Relaxed surfaces of Fe3Ga2 (R-3m)

Miller indices refer to the conventional cell with roughly a = 5.0 Å, c = 18.7 Å. A slab's termination, or an adsorbate's site, needn't be the most stable one. Unless it was free, the lattice is the bulk crystal's, which may come from another functional.

A (0001) slab with C added as an adsorbate (CFe36Ga24, net moment 72.2 μB), relaxed in RPBE with the first 30 atoms held:
61
Lattice="0 8.7734 0 -7.598 4.3867 0 0 0 24.8813" pbc="T T F"
Ga 0 0 5.818
Ga -2.533 1.462 5.824
Ga -2.533 4.387 5.818
Ga -5.065 5.849 5.824
Ga 0 5.849 5.824
Ga -5.065 8.773 5.818
Ga -5.065 2.924 7.787
Ga 0 2.924 7.787
Ga -2.533 7.311 7.787
Fe -1.27 0.733 7.945
Fe -2.533 2.92 7.945
Fe -6.328 5.12 7.945
Fe -3.803 5.12 7.945
Fe -1.263 5.12 7.945
Fe -5.065 7.307 7.945
Fe 0 7.307 7.945
Fe -6.335 9.507 7.945
Fe -3.795 9.507 7.945
Fe 0 1.45 10.073
Fe -6.342 3.662 10.073
Fe -3.788 3.662 10.073
Fe -1.277 3.662 10.073
Fe -2.533 5.836 10.073
Fe -6.321 8.049 10.073
Fe -3.81 8.049 10.073
Fe -1.256 8.049 10.073
Fe -5.065 10.223 10.073
Ga -2.533 1.462 10.217
Ga -5.065 5.849 10.217
Ga 0 5.849 10.217
Ga 0 0.015 12.2
Ga -5.065 2.924 12.16
Ga 0 2.924 12.178
Ga -2.52 4.379 12.2
Ga -2.533 7.311 12.16
Ga -5.078 8.766 12.2
Ga -2.518 1.47 14.085
Ga 0 5.832 14.085
Ga -5.08 5.857 14.085
Fe 0 1.479 14.322
Fe -3.817 3.647 14.288
Fe -1.252 3.647 14.322
Fe -2.534 5.869 14.288
Fe -6.346 8.034 14.322
Fe -3.781 8.033 14.288
Fe -1.283 8.031 14.288
Fe -5.064 10.256 14.288
Fe -6.315 12.418 14.288
Fe -3.783 2.198 16.336
Fe -5.078 4.398 16.336
Fe -3.815 6.585 16.336
Fe -1.263 6.564 16.336
Fe -2.52 8.785 16.336
Fe -6.335 10.95 16.336
Fe -1.296 2.176 16.454
Fe 0 4.421 16.454
Fe -6.302 6.563 16.454
Ga -2.571 4.409 16.685
Ga 0 8.729 16.685
Ga -5.027 8.796 16.685
C -0.001 2.925 17.479

A (0001) slab with C added as an adsorbate (CFe36Ga24, net moment 71.3 μB), relaxed in RPBE with the first 30 atoms held:
61
Lattice="0 8.7734 0 -7.598 4.3867 0 0 0 24.8813" pbc="T T F"
Ga 0 0 5.818
Ga -2.533 1.462 5.824
Ga -2.533 4.387 5.818
Ga -5.065 5.849 5.824
Ga 0 5.849 5.824
Ga -5.065 8.773 5.818
Ga -5.065 2.924 7.787
Ga 0 2.924 7.787
Ga -2.533 7.311 7.787
Fe -1.27 0.733 7.945
Fe -2.533 2.92 7.945
Fe -6.328 5.12 7.945
Fe -3.803 5.12 7.945
Fe -1.263 5.12 7.945
Fe -5.065 7.307 7.945
Fe 0 7.307 7.945
Fe -6.335 9.507 7.945
Fe -3.795 9.507 7.945
Fe 0 1.45 10.073
Fe -6.342 3.662 10.073
Fe -3.788 3.662 10.073
Fe -1.277 3.662 10.073
Fe -2.533 5.836 10.073
Fe -6.321 8.049 10.073
Fe -3.81 8.049 10.073
Fe -1.256 8.049 10.073
Fe -5.065 10.223 10.073
Ga -2.533 1.462 10.217
Ga -5.065 5.849 10.217
Ga 0 5.849 10.217
Ga -0.01 0.006 12.198
Ga -5.057 2.92 12.166
Ga -0.008 2.92 12.166
Ga -2.533 4.375 12.198
Ga -2.533 7.321 12.166
Ga -5.055 8.779 12.198
Ga -2.533 1.462 14.14
Ga -5.065 5.849 14.063
Ga 0 5.849 14.063
Fe -6.317 3.647 14.276
Fe -3.816 3.647 14.311
Fe -1.25 3.647 14.311
Fe -7.597 5.867 14.311
Fe -2.533 5.866 14.276
Fe -6.346 8.034 14.276
Fe -3.784 8.032 14.311
Fe -1.282 8.032 14.311
Fe -5.066 10.254 14.311
Fe -5.079 4.411 16.346
Fe -6.304 6.58 16.346
Fe -3.813 6.556 16.346
Fe -1.252 6.556 16.346
Fe -7.585 8.798 16.346
Fe -6.359 10.966 16.346
Fe -3.888 2.245 16.433
Fe -1.177 2.245 16.433
Fe -2.533 8.671 16.433
Ga -7.579 4.376 16.67
Ga -2.533 4.409 16.67
Ga -5.084 8.763 16.67
C -2.533 1.463 17.297
